Relaxed surfaces of Ni23B6 (Fm-3m)

Miller indices refer to the conventional cell with roughly a = 10.4 Å. A slab's termination, or an adsorbate's site, needn't be the most stable one. Unless it was free, the lattice is the bulk crystal's, which may come from another functional.

A (111) slab (12 B and 46 Ni atoms), relaxed in RPBE:
58
Lattice="7.4438 0 0 -3.7219 6.4465 0 0 0 24.7055" pbc="T T F"
Ni 0 2.259 7.098
Ni -1.765 5.317 7.098
Ni 1.765 5.317 7.098
Ni 2.432 1.404 7.274
Ni 5.012 1.404 7.274
Ni 3.722 3.639 7.274
B -1.693 3.32 7.603
B 1.693 3.32 7.603
B 0 6.252 7.603
Ni 0 0 7.843
Ni 0 4.298 8.4
Ni -1.207 2.148 9.317
Ni 1.207 2.148 9.317
Ni 3.722 2.149 9.323
Ni -2.465 4.328 9.317
Ni 2.465 4.328 9.317
Ni -1.258 6.418 9.317
Ni 1.258 6.418 9.317
Ni 0 0 10.222
Ni 0 4.298 10.798
B 1.693 0.977 10.973
B 5.751 0.977 10.973
B 3.722 4.492 10.973
Ni 3.722 0.693 11.373
Ni 2.461 2.877 11.373
Ni 4.983 2.877 11.373
Ni 0 2.038 11.636
Ni -1.957 5.427 11.636
Ni 1.957 5.427 11.636
Ni 1.765 1.019 13.07
Ni 5.678 1.019 13.07
Ni 3.722 4.408 13.07
Ni -1.261 3.57 13.332
Ni 1.261 3.57 13.332
Ni 0 5.754 13.332
B 0 1.954 13.732
B -2.029 5.469 13.732
B 2.029 5.469 13.732
Ni 3.722 2.149 13.908
Ni 0 0 14.483
Ni 2.463 0.029 15.389
Ni 4.98 0.029 15.389
Ni 1.257 2.119 15.389
Ni 6.187 2.119 15.389
Ni 0 4.298 15.383
Ni 2.515 4.299 15.389
Ni 4.929 4.299 15.389
Ni 3.722 2.149 16.306
Ni 0 0 16.863
B 3.722 0.194 17.102
B 2.029 3.126 17.102
B 5.415 3.126 17.102
Ni 0 2.808 17.432
Ni -1.29 5.043 17.432
Ni 1.29 5.043 17.432
Ni 1.957 1.13 17.607
Ni 5.487 1.13 17.607
Ni 3.722 4.187 17.607

A (111) slab with H added as an adsorbate (12 B, 1 H and 46 Ni atoms, net moment 3.9 μB), relaxed in RPBE with the first 39 atoms held:
59
Lattice="7.4438 0 0 -3.7219 6.4465 0 0 0 24.7055" pbc="T T F"
Ni 0 2.261 5.848
Ni -1.764 5.316 5.848
Ni 1.764 5.316 5.848
Ni 2.432 1.404 6.024
Ni 5.012 1.404 6.024
Ni 3.722 3.639 6.024
B -1.693 3.32 6.354
B 1.693 3.32 6.354
B 0 6.252 6.354
Ni 0 0 6.592
Ni 0 4.298 7.151
Ni -1.207 2.148 8.067
Ni 1.207 2.148 8.067
Ni 3.722 2.149 8.072
Ni -2.465 4.328 8.067
Ni 2.465 4.328 8.067
Ni -1.258 6.418 8.067
Ni 1.258 6.418 8.067
Ni 0 0 8.971
Ni 0 4.298 9.55
B 1.693 0.977 9.723
B 5.751 0.977 9.723
B 3.722 4.492 9.723
Ni 3.722 0.693 10.123
Ni 2.461 2.877 10.123
Ni 4.983 2.877 10.123
Ni 0 2.038 10.386
Ni -1.957 5.427 10.386
Ni 1.957 5.427 10.386
Ni 1.765 1.019 11.82
Ni 5.679 1.019 11.82
Ni 3.722 4.408 11.82
Ni -1.261 3.57 12.083
Ni 1.261 3.57 12.083
Ni 0 5.754 12.083
B 0 1.954 12.483
B -2.029 5.469 12.483
B 2.029 5.469 12.483
Ni 3.722 2.149 12.656
Ni 0 0 13.234
Ni 2.467 0.019 14.141
Ni 4.977 0.019 14.143
Ni 1.267 2.119 14.126
Ni 6.174 2.121 14.12
Ni -0.001 4.282 14.142
Ni 2.519 4.3 14.141
Ni 4.923 4.304 14.142
Ni 3.724 2.127 15.063
Ni 3.73 6.406 15.626
B 2.028 3.118 15.846
B 5.412 3.122 15.842
B 3.723 0.196 15.869
Ni -0.003 2.792 16.208
Ni -1.287 5.031 16.179
Ni 1.285 5.027 16.178
Ni 1.952 1.124 16.369
Ni 5.504 1.132 16.367
Ni 3.72 4.15 16.372
H -0.109 1.183 16.833

A (111) slab with H added as an adsorbate (12 B, 1 H and 46 Ni atoms, net moment 0.7 μB), relaxed in RPBE with the first 39 atoms held:
59
Lattice="7.4438 0 0 -3.7219 6.4465 0 0 0 24.7055" pbc="T T F"
Ni 0 2.261 5.848
Ni -1.764 5.316 5.848
Ni 1.764 5.316 5.848
Ni 2.432 1.404 6.024
Ni 5.012 1.404 6.024
Ni 3.722 3.639 6.024
B -1.693 3.32 6.354
B 1.693 3.32 6.354
B 0 6.252 6.354
Ni 0 0 6.592
Ni 0 4.298 7.151
Ni -1.207 2.148 8.067
Ni 1.207 2.148 8.067
Ni 3.722 2.149 8.072
Ni -2.465 4.328 8.067
Ni 2.465 4.328 8.067
Ni -1.258 6.418 8.067
Ni 1.258 6.418 8.067
Ni 0 0 8.971
Ni 0 4.298 9.55
B 1.693 0.977 9.723
B 5.751 0.977 9.723
B 3.722 4.492 9.723
Ni 3.722 0.693 10.123
Ni 2.461 2.877 10.123
Ni 4.983 2.877 10.123
Ni 0 2.038 10.386
Ni -1.957 5.427 10.386
Ni 1.957 5.427 10.386
Ni 1.765 1.019 11.82
Ni 5.679 1.019 11.82
Ni 3.722 4.408 11.82
Ni -1.261 3.57 12.083
Ni 1.261 3.57 12.083
Ni 0 5.754 12.083
B 0 1.954 12.483
B -2.029 5.469 12.483
B 2.029 5.469 12.483
Ni 3.722 2.149 12.656
Ni 0 0 13.233
Ni 2.46 0.026 14.144
Ni 4.984 0.026 14.144
Ni 1.253 2.117 14.144
Ni 6.191 2.117 14.144
Ni 0 4.298 14.121
Ni 2.515 4.303 14.144
Ni 4.929 4.303 14.144
Ni 3.722 2.149 15.041
Ni 0 0 15.612
B 3.722 0.204 15.838
B 2.038 3.121 15.838
B 5.406 3.121 15.838
Ni 0 2.829 16.223
Ni -1.272 5.032 16.223
Ni 1.272 5.032 16.223
Ni 1.959 1.131 16.349
Ni 5.485 1.131 16.349
Ni 3.722 4.185 16.349
H 0 4.298 17.106

A (111) slab with O added as an adsorbate (12 B, 46 Ni and 1 O atoms, net moment 3.4 μB), relaxed in RPBE with the first 29 atoms held:
59
Lattice="7.4438 0 0 -3.7219 6.4465 0 0 0 24.7055" pbc="T T F"
Ni 0 2.261 5.848
Ni -1.764 5.316 5.848
Ni 1.764 5.316 5.848
Ni 2.432 1.404 6.024
Ni 5.012 1.404 6.024
Ni 3.722 3.639 6.024
B -1.693 3.32 6.354
B 1.693 3.32 6.354
B 0 6.252 6.354
Ni 0 0 6.591
Ni 0 4.298 7.151
Ni -1.207 2.148 8.067
Ni 1.207 2.148 8.067
Ni 3.722 2.149 8.072
Ni -2.465 4.328 8.067
Ni 2.465 4.328 8.067
Ni -1.258 6.418 8.067
Ni 1.258 6.418 8.067
Ni 0 0 8.971
Ni 0 4.298 9.55
B 1.693 0.977 9.723
B 5.751 0.977 9.723
B 3.722 4.492 9.723
Ni 3.722 0.693 10.123
Ni 2.461 2.877 10.123
Ni 4.983 2.877 10.123
Ni 0 2.038 10.386
Ni -1.957 5.427 10.386
Ni 1.957 5.427 10.386
Ni 1.775 1.024 11.815
Ni 5.669 1.024 11.814
Ni 3.722 4.405 11.82
Ni -1.259 3.582 12.079
Ni 1.259 3.582 12.079
Ni 0 5.757 12.102
B 0 1.957 12.471
B -2.033 5.478 12.48
B 2.033 5.478 12.48
Ni 3.722 2.152 12.678
Ni 0 0.006 13.22
Ni 1.281 2.125 14.102
Ni 6.164 2.125 14.102
Ni 2.524 4.303 14.143
Ni 4.92 4.303 14.143
Ni 2.461 0.017 14.158
Ni 4.983 0.018 14.158
Ni 0 4.27 14.158
Ni 3.722 2.078 15.082
Ni 3.722 6.256 15.611
B 2.013 3.134 15.789
B 5.431 3.134 15.789
B 3.722 0.209 15.891
Ni -1.279 5.039 16.188
Ni 1.28 5.039 16.188
Ni 0 2.825 16.293
Ni 1.892 1.168 16.401
Ni 5.553 1.167 16.401
Ni 3.722 4.055 16.41
O 0.001 1.044 17.018

A (111) slab with O added as an adsorbate (12 B, 46 Ni and 1 O atoms, net moment 2.1 μB), relaxed in RPBE with the first 29 atoms held:
59
Lattice="7.4438 0 0 -3.7219 6.4465 0 0 0 24.7055" pbc="T T F"
Ni 0 2.261 5.848
Ni -1.764 5.316 5.848
Ni 1.764 5.316 5.848
Ni 2.432 1.404 6.024
Ni 5.012 1.404 6.024
Ni 3.722 3.639 6.024
B -1.693 3.32 6.354
B 1.693 3.32 6.354
B 0 6.252 6.354
Ni 0 0 6.591
Ni 0 4.298 7.151
Ni -1.207 2.148 8.067
Ni 1.207 2.148 8.067
Ni 3.722 2.149 8.072
Ni -2.465 4.328 8.067
Ni 2.465 4.328 8.067
Ni -1.258 6.418 8.067
Ni 1.258 6.418 8.067
Ni 0 0 8.971
Ni 0 4.298 9.55
B 1.693 0.977 9.723
B 5.751 0.977 9.723
B 3.722 4.492 9.723
Ni 3.722 0.693 10.123
Ni 2.461 2.877 10.123
Ni 4.983 2.877 10.123
Ni 0 2.038 10.386
Ni -1.957 5.427 10.386
Ni 1.957 5.427 10.386
Ni 1.77 1.019 11.815
Ni 5.671 1.029 11.819
Ni 3.723 4.404 11.815
Ni -1.26 3.568 12.088
Ni 1.256 3.57 12.088
Ni -0.008 5.753 12.089
B 0.009 1.955 12.492
B -2.033 5.469 12.48
B 2.032 5.466 12.482
Ni 3.705 2.156 12.67
Ni 0 0.002 13.205
Ni 4.972 0.047 14.113
Ni 1.245 2.124 14.145
Ni 2.504 4.294 14.121
Ni 4.91 4.288 14.132
Ni 2.448 0.045 14.152
Ni 6.192 2.123 14.152
Ni 0.004 4.296 14.155
Ni 3.709 2.154 15.052
Ni 7.424 0.01 15.569
B 3.732 0.159 15.811
B 5.425 3.118 15.839
Ni 1.375 5.088 16.144
Ni -0.053 2.78 16.234
Ni -1.296 5.021 16.165
Ni 2.013 1.026 16.427
Ni 5.45 1.125 16.367
Ni 3.722 4.191 16.364
B 1.999 3.396 17.008
O 1.438 2.416 17.697

A (111) slab with O added as an adsorbate (12 B, 46 Ni and 1 O atoms, net moment 3.4 μB), relaxed in RPBE with the first 29 atoms held:
59
Lattice="7.4438 0 0 -3.7219 6.4465 0 0 0 24.7055" pbc="T T F"
Ni 0 2.261 5.848
Ni -1.764 5.316 5.848
Ni 1.764 5.316 5.848
Ni 2.432 1.404 6.024
Ni 5.012 1.404 6.024
Ni 3.722 3.639 6.024
B -1.693 3.32 6.354
B 1.693 3.32 6.354
B 0 6.252 6.354
Ni 0 0 6.591
Ni 0 4.298 7.151
Ni -1.207 2.148 8.067
Ni 1.207 2.148 8.067
Ni 3.722 2.149 8.072
Ni -2.465 4.328 8.067
Ni 2.465 4.328 8.067
Ni -1.258 6.418 8.067
Ni 1.258 6.418 8.067
Ni 0 0 8.971
Ni 0 4.298 9.55
B 1.693 0.977 9.723
B 5.751 0.977 9.723
B 3.722 4.492 9.723
Ni 3.722 0.693 10.123
Ni 2.461 2.877 10.123
Ni 4.983 2.877 10.123
Ni 0 2.038 10.386
Ni -1.957 5.427 10.386
Ni 1.957 5.427 10.386
Ni 1.776 1.018 11.816
Ni 5.667 1.018 11.816
Ni 3.722 4.402 11.82
Ni -1.259 3.578 12.078
Ni 1.259 3.578 12.078
Ni 0 5.763 12.097
B 0 1.954 12.463
B -2.021 5.476 12.494
B 2.021 5.476 12.494
Ni 3.722 2.15 12.674
Ni 0 0 13.203
Ni 1.261 2.111 14.109
Ni 6.183 2.111 14.109
Ni 0 4.303 14.132
Ni 2.521 4.292 14.136
Ni 4.923 4.292 14.136
Ni 2.471 0.02 14.181
Ni 4.973 0.02 14.181
Ni 3.722 2.109 15.094
Ni 3.722 6.358 15.559
B 2.03 3.116 15.816
B 5.414 3.116 15.816
B 3.722 0.301 16.037
Ni 0 2.842 16.141
Ni -1.394 4.97 16.24
Ni 1.394 4.97 16.24
Ni 1.822 1.186 16.339
Ni 5.622 1.186 16.339
Ni 3.722 4.137 16.378
O 0 6 17.21

A (111) slab with CO added as an adsorbate (12 B, 1 C, 46 Ni and 1 O atoms, net moment 3.2 μB), relaxed in RPBE with the first 29 atoms held:
60
Lattice="7.4438 0 0 -3.7219 6.4465 0 0 0 24.7055" pbc="T T F"
Ni 0 2.261 5.848
Ni -1.764 5.316 5.848
Ni 1.764 5.316 5.848
Ni 2.432 1.404 6.024
Ni 5.012 1.404 6.024
Ni 3.722 3.639 6.024
B -1.693 3.32 6.354
B 1.693 3.32 6.354
B 0 6.252 6.354
Ni 0 0 6.591
Ni 0 4.298 7.151
Ni -1.207 2.148 8.067
Ni 1.207 2.148 8.067
Ni 3.722 2.149 8.072
Ni -2.465 4.328 8.067
Ni 2.465 4.328 8.067
Ni -1.258 6.418 8.067
Ni 1.258 6.418 8.067
Ni 0 0 8.971
Ni 0 4.298 9.55
B 1.693 0.977 9.723
B 5.751 0.977 9.723
B 3.722 4.492 9.723
Ni 3.722 0.693 10.123
Ni 2.461 2.877 10.123
Ni 4.983 2.877 10.123
Ni 0 2.038 10.386
Ni -1.957 5.427 10.386
Ni 1.957 5.427 10.386
Ni 1.766 1.02 11.82
Ni 5.677 1.022 11.819
Ni 3.724 4.406 11.819
Ni -1.264 3.568 12.094
Ni 1.254 3.568 12.083
Ni -0.006 5.749 12.083
B -0.001 1.948 12.48
B -2.036 5.472 12.48
B 2.03 5.47 12.477
Ni 3.72 2.148 12.659
Ni 3.72 6.446 13.237
Ni 2.457 0.033 14.139
Ni 4.97 0.04 14.115
Ni 1.256 2.112 14.139
Ni 6.196 2.125 14.15
Ni 2.519 4.285 14.115
Ni 4.938 4.304 14.15
Ni 0.019 4.309 14.153
Ni 3.753 2.168 15.057
Ni 0.06 0.036 15.674
B 3.727 0.192 15.817
B 2.029 3.133 15.817
B 5.423 3.132 15.855
Ni 0.012 2.822 16.182
Ni -1.273 5.047 16.182
Ni 1.313 5.057 16.248
Ni 5.484 1.103 16.377
Ni 2.016 1.165 16.374
Ni 3.696 4.2 16.377
C 2.807 5.919 17.28
O 2.939 5.997 18.476

A (111) slab with CO added as an adsorbate (12 B, 1 C, 46 Ni and 1 O atoms, net moment 3.3 μB), relaxed in RPBE with the first 29 atoms held:
60
Lattice="7.4438 0 0 -3.7219 6.4465 0 0 0 24.7055" pbc="T T F"
Ni 0 2.261 5.848
Ni -1.764 5.316 5.848
Ni 1.764 5.316 5.848
Ni 2.432 1.404 6.024
Ni 5.012 1.404 6.024
Ni 3.722 3.639 6.024
B -1.693 3.32 6.354
B 1.693 3.32 6.354
B 0 6.252 6.354
Ni 0 0 6.591
Ni 0 4.298 7.151
Ni -1.207 2.148 8.067
Ni 1.207 2.148 8.067
Ni 3.722 2.149 8.072
Ni -2.465 4.328 8.067
Ni 2.465 4.328 8.067
Ni -1.258 6.418 8.067
Ni 1.258 6.418 8.067
Ni 0 0 8.971
Ni 0 4.298 9.55
B 1.693 0.977 9.723
B 5.751 0.977 9.723
B 3.722 4.492 9.723
Ni 3.722 0.693 10.123
Ni 2.461 2.877 10.123
Ni 4.983 2.877 10.123
Ni 0 2.038 10.386
Ni -1.957 5.427 10.386
Ni 1.957 5.427 10.386
Ni 1.761 1.017 11.82
Ni 5.683 1.017 11.822
Ni 3.722 4.413 11.822
Ni -1.261 3.57 12.087
Ni 1.26 3.572 12.082
Ni 0.002 5.751 12.082
B -0.004 1.947 12.481
B -2.037 5.47 12.481
B 2.034 5.472 12.48
Ni 3.722 2.149 12.638
Ni 0.001 0 13.258
Ni 2.473 0.028 14.123
Ni 4.99 0.027 14.138
Ni 1.261 2.128 14.123
Ni 6.183 2.12 14.142
Ni -0.002 4.297 14.142
Ni 2.518 4.308 14.138
Ni 4.928 4.295 14.142
Ni 3.697 2.134 15.03
Ni 3.684 6.425 15.741
B 3.721 0.179 15.823
B 2.016 3.133 15.823
B 5.413 3.125 15.837
Ni -0.003 2.821 16.191
Ni -1.28 5.034 16.191
Ni 1.288 5.041 16.18
Ni 1.956 1.129 16.381
Ni 5.425 1.152 16.377
Ni 3.71 4.122 16.377
C 0.583 0.337 17.463
O 0.402 0.232 18.63
